Relaxed structures: Au(001) on Ga2O3(01−12) (corundum structure)

The metal film is strained to fit the substrate, and the learned potential PET-MAD placed it. DFT then relaxed the substrate's upper half and the film's two nearest planes, with the rest of the film rigid.

The interface (52 Au, 48 Ga and 72 O atoms), relaxed in r2SCAN+rVV10:
172
Lattice="9.949 0 0 0 10.6219 0 0 0 29.0469" pbc="T T F"
O 0.739 1.563 5.5
O 5.713 1.563 5.5
O 1.745 4.218 5.5
O 6.72 4.218 5.5
O 0.739 6.874 5.5
O 5.713 6.874 5.5
O 1.745 9.529 5.5
O 6.72 9.529 5.5
Ga 2.321 0.678 5.912
Ga 7.296 0.678 5.912
Ga 0.163 3.334 5.912
Ga 5.137 3.334 5.912
Ga 2.321 5.989 5.912
Ga 7.296 5.989 5.912
Ga 0.163 8.645 5.912
Ga 5.137 8.645 5.912
O 3.449 2.147 6.481
O 8.423 2.147 6.481
O 4.01 4.802 6.48
O 8.984 4.802 6.48
O 3.449 7.458 6.481
O 8.423 7.458 6.481
O 4.01 10.113 6.48
O 8.984 10.113 6.48
Ga 4.936 0.983 7.292
Ga 9.91 0.983 7.292
Ga 2.523 3.638 7.292
Ga 7.498 3.638 7.292
Ga 4.936 6.294 7.292
Ga 9.91 6.294 7.292
Ga 2.523 8.949 7.292
Ga 7.498 8.949 7.292
O 1.711 0.244 7.727
O 6.685 0.244 7.727
O 0.774 2.899 7.727
O 5.748 2.899 7.727
O 1.711 5.555 7.727
O 6.685 5.555 7.727
O 0.774 8.21 7.727
O 5.748 8.21 7.727
O 4.207 1.14 9.079
O 9.181 1.14 9.079
O 3.253 3.795 9.079
O 8.228 3.795 9.079
O 4.207 6.451 9.079
O 9.181 6.451 9.079
O 3.253 9.106 9.079
O 8.228 9.106 9.079
Ga 2.483 0.375 9.455
Ga 7.458 0.375 9.455
Ga 0.002 3.031 9.455
Ga 4.977 3.031 9.455
Ga 2.483 5.686 9.455
Ga 7.458 5.686 9.455
Ga 0.002 8.342 9.455
Ga 4.977 8.342 9.455
O 1.51 1.841 10.206
O 6.485 1.841 10.206
O 0.977 4.496 10.206
O 5.951 4.496 10.206
O 1.51 7.152 10.206
O 6.485 7.152 10.206
O 0.977 9.807 10.206
O 5.951 9.807 10.206
Ga 2.488 3.307 10.945
Ga 2.486 8.617 10.95
Ga 9.944 0.649 10.956
Ga 4.975 0.652 10.955
Ga 7.463 3.311 10.959
Ga 4.981 5.969 10.956
Ga 9.947 5.963 10.955
Ga 7.459 8.62 10.964
O 4.219 2.55 11.314
O 9.185 2.544 11.315
O 3.251 5.209 11.311
O 8.224 5.206 11.32
O 4.218 7.863 11.32
O 9.182 7.855 11.321
O 3.245 10.511 11.317
O 8.22 10.508 11.32
O 0.735 0.783 12.707
O 5.733 0.789 12.695
O 1.718 3.452 12.676
O 6.737 3.467 12.715
O 0.736 6.096 12.709
O 5.741 6.113 12.703
O 1.716 8.738 12.688
O 6.729 8.752 12.728
Ga 7.467 0.04 13.098
Ga 2.47 0.052 13.074
Ga 5.012 2.717 13.067
Ga 9.929 2.688 13.088
Ga 2.479 5.378 13.062
Ga 7.479 5.359 13.1
Ga 4.993 8.038 13.083
Ga 9.918 8.003 13.098
O 3.456 1.512 13.862
O 8.44 1.505 13.904
O 4.003 4.164 13.856
O 8.967 4.162 13.908
O 3.475 6.826 13.876
O 8.451 6.814 13.933
O 3.996 9.48 13.892
O 8.962 9.476 13.917
Ga 2.426 3.019 14.475
Ga 5.029 5.665 14.519
Ga 2.426 8.328 14.502
Ga 0.06 0.363 14.609
Ga 5.009 0.401 14.551
Ga 7.409 3.018 14.632
Ga 0.085 5.638 14.598
Ga 7.407 8.325 14.653
O 0.791 2.178 14.878
O 5.711 2.201 14.861
O 1.786 4.826 14.875
O 6.679 4.85 14.935
O 0.81 7.442 14.9
O 5.711 7.471 14.918
O 1.73 10.112 14.862
O 6.638 10.129 14.899
Au 3.176 5.28 16.928
Au 3.905 1.159 17.05
Au 4.615 7.735 17.015
Au 7.822 2.158 17.106
Au 5.387 3.6 17.139
Au 9.358 4.51 17.057
Au 7.076 6.087 17.116
Au 8.446 8.533 17.073
Au 2.382 9.417 17.147
Au 9.88 0.322 17.206
Au 1.636 2.763 17.18
Au 0.819 6.957 17.203
Au 6.243 10.27 17.199
Au 5.017 5.677 19.118
Au 1.987 0.791 19.238
Au 5.82 1.636 19.218
Au 3.498 3.252 19.215
Au 7.336 4.083 19.223
Au 1.264 4.928 19.187
Au 2.805 7.365 19.167
Au 6.554 8.095 19.186
Au 4.323 9.791 19.204
Au 9.654 2.471 19.265
Au 8.877 6.518 19.256
Au 0.457 8.973 19.251
Au 8.083 10.593 19.301
Au 0.074 0.405 21.336
Au 3.901 1.222 21.336
Au 7.728 2.039 21.336
Au 1.605 2.856 21.336
Au 5.432 3.673 21.336
Au 9.258 4.49 21.336
Au 3.136 5.307 21.336
Au 6.962 6.125 21.336
Au 0.84 6.942 21.336
Au 4.666 7.759 21.336
Au 8.493 8.576 21.336
Au 2.37 9.393 21.336
Au 6.197 10.21 21.336
Au 1.988 0.814 23.386
Au 5.814 1.631 23.386
Au 9.641 2.448 23.386
Au 3.518 3.265 23.386
Au 7.345 4.082 23.386
Au 1.222 4.899 23.386
Au 5.049 5.716 23.386
Au 8.876 6.533 23.386
Au 2.753 7.35 23.386
Au 6.58 8.167 23.386
Au 0.457 8.984 23.386
Au 4.284 9.801 23.386
Au 8.11 10.618 23.386

The substrate's slab alone (48 Ga and 72 O atoms), relaxed in r2SCAN+rVV10:
120
Lattice="9.949 0 0 0 10.6219 0 0 0 29.0469" pbc="T T F"
O 0.739 1.563 5.5
O 5.713 1.563 5.5
O 1.745 4.218 5.5
O 6.72 4.218 5.5
O 0.739 6.874 5.5
O 5.713 6.874 5.5
O 1.745 9.529 5.5
O 6.72 9.529 5.5
Ga 2.321 0.678 5.912
Ga 7.296 0.678 5.912
Ga 0.163 3.334 5.912
Ga 5.137 3.334 5.912
Ga 2.321 5.989 5.912
Ga 7.296 5.989 5.912
Ga 0.163 8.645 5.912
Ga 5.137 8.645 5.912
O 3.449 2.147 6.481
O 8.423 2.147 6.481
O 4.01 4.802 6.48
O 8.984 4.802 6.48
O 3.449 7.458 6.481
O 8.423 7.458 6.481
O 4.01 10.113 6.48
O 8.984 10.113 6.48
Ga 4.936 0.983 7.292
Ga 9.91 0.983 7.292
Ga 2.523 3.638 7.292
Ga 7.498 3.638 7.292
Ga 4.936 6.294 7.292
Ga 9.91 6.294 7.292
Ga 2.523 8.949 7.292
Ga 7.498 8.949 7.292
O 1.711 0.244 7.727
O 6.685 0.244 7.727
O 0.774 2.899 7.727
O 5.748 2.899 7.727
O 1.711 5.555 7.727
O 6.685 5.555 7.727
O 0.774 8.21 7.727
O 5.748 8.21 7.727
O 4.207 1.14 9.079
O 9.181 1.14 9.079
O 3.253 3.795 9.079
O 8.228 3.795 9.079
O 4.207 6.451 9.079
O 9.181 6.451 9.079
O 3.253 9.106 9.079
O 8.228 9.106 9.079
Ga 2.483 0.375 9.455
Ga 7.458 0.375 9.455
Ga 0.002 3.031 9.455
Ga 4.977 3.031 9.455
Ga 2.483 5.686 9.455
Ga 7.458 5.686 9.455
Ga 0.002 8.342 9.455
Ga 4.977 8.342 9.455
O 1.51 1.841 10.206
O 6.485 1.841 10.206
O 0.977 4.496 10.206
O 5.951 4.496 10.206
O 1.51 7.152 10.206
O 6.485 7.152 10.206
O 0.977 9.807 10.206
O 5.951 9.807 10.206
Ga 0.002 0.653 10.953
Ga 4.977 0.653 10.953
Ga 2.483 3.308 10.954
Ga 7.457 3.308 10.954
Ga 0.002 5.964 10.953
Ga 4.977 5.964 10.953
Ga 2.483 8.62 10.954
Ga 7.457 8.62 10.954
O 4.207 2.545 11.328
O 9.181 2.545 11.328
O 3.253 5.2 11.328
O 8.228 5.2 11.328
O 4.207 7.856 11.328
O 9.181 7.856 11.328
O 3.253 10.511 11.328
O 8.228 10.511 11.328
O 0.773 0.784 12.68
O 5.747 0.784 12.68
O 1.711 3.44 12.68
O 6.686 3.44 12.68
O 0.773 6.096 12.68
O 5.747 6.096 12.68
O 1.711 8.751 12.68
O 6.686 8.751 12.68
Ga 2.522 0.047 13.114
Ga 7.497 0.047 13.114
Ga 4.935 2.702 13.114
Ga 9.91 2.702 13.114
Ga 2.522 5.358 13.114
Ga 7.497 5.358 13.114
Ga 4.935 8.013 13.114
Ga 9.91 8.013 13.114
O 3.448 1.538 13.925
O 8.423 1.538 13.925
O 4.009 4.193 13.926
O 8.983 4.193 13.926
O 3.448 6.849 13.925
O 8.423 6.849 13.925
O 4.009 9.504 13.926
O 8.983 9.504 13.926
Ga 0.162 0.351 14.493
Ga 5.136 0.351 14.493
Ga 2.321 3.007 14.493
Ga 7.296 3.007 14.493
Ga 0.162 5.662 14.493
Ga 5.136 5.662 14.493
Ga 2.321 8.318 14.493
Ga 7.296 8.318 14.493
O 0.737 2.124 14.905
O 5.712 2.124 14.905
O 1.745 4.779 14.905
O 6.72 4.779 14.905
O 0.737 7.435 14.905
O 5.712 7.435 14.905
O 1.745 10.09 14.905
O 6.72 10.09 14.905

The strained film alone (52 Au atoms), relaxed in r2SCAN+rVV10:
52
Lattice="9.949 0 0 0 10.6219 0 0 0 29.0469" pbc="T T F"
Au 0.076 0.432 17.054
Au 3.903 1.249 17.054
Au 7.729 2.066 17.054
Au 1.607 2.883 17.054
Au 5.433 3.7 17.054
Au 9.26 4.517 17.054
Au 3.137 5.334 17.054
Au 6.964 6.151 17.054
Au 0.842 6.968 17.054
Au 4.668 7.785 17.054
Au 8.495 8.603 17.054
Au 2.372 9.42 17.054
Au 6.199 10.237 17.054
Au 8.113 0.025 19.148
Au 1.991 0.842 19.148
Au 5.817 1.659 19.148
Au 9.644 2.476 19.148
Au 3.521 3.293 19.148
Au 7.348 4.11 19.148
Au 1.225 4.927 19.148
Au 5.052 5.744 19.148
Au 8.878 6.561 19.148
Au 2.756 7.379 19.148
Au 6.583 8.196 19.148
Au 0.46 9.013 19.148
Au 4.287 9.83 19.148
Au 0.081 0.438 21.256
Au 3.908 1.255 21.256
Au 7.734 2.072 21.256
Au 1.612 2.889 21.256
Au 5.438 3.706 21.256
Au 9.265 4.523 21.256
Au 3.142 5.34 21.256
Au 6.969 6.157 21.256
Au 0.846 6.974 21.256
Au 4.673 7.791 21.256
Au 8.5 8.608 21.256
Au 2.377 9.425 21.256
Au 6.204 10.242 21.256
Au 8.117 0.029 23.306
Au 1.994 0.846 23.306
Au 5.821 1.663 23.306
Au 9.648 2.48 23.306
Au 3.525 3.297 23.306
Au 7.352 4.114 23.306
Au 1.229 4.931 23.306
Au 5.056 5.749 23.306
Au 8.882 6.566 23.306
Au 2.76 7.383 23.306
Au 6.586 8.2 23.306
Au 0.464 9.017 23.306
Au 4.29 9.834 23.306
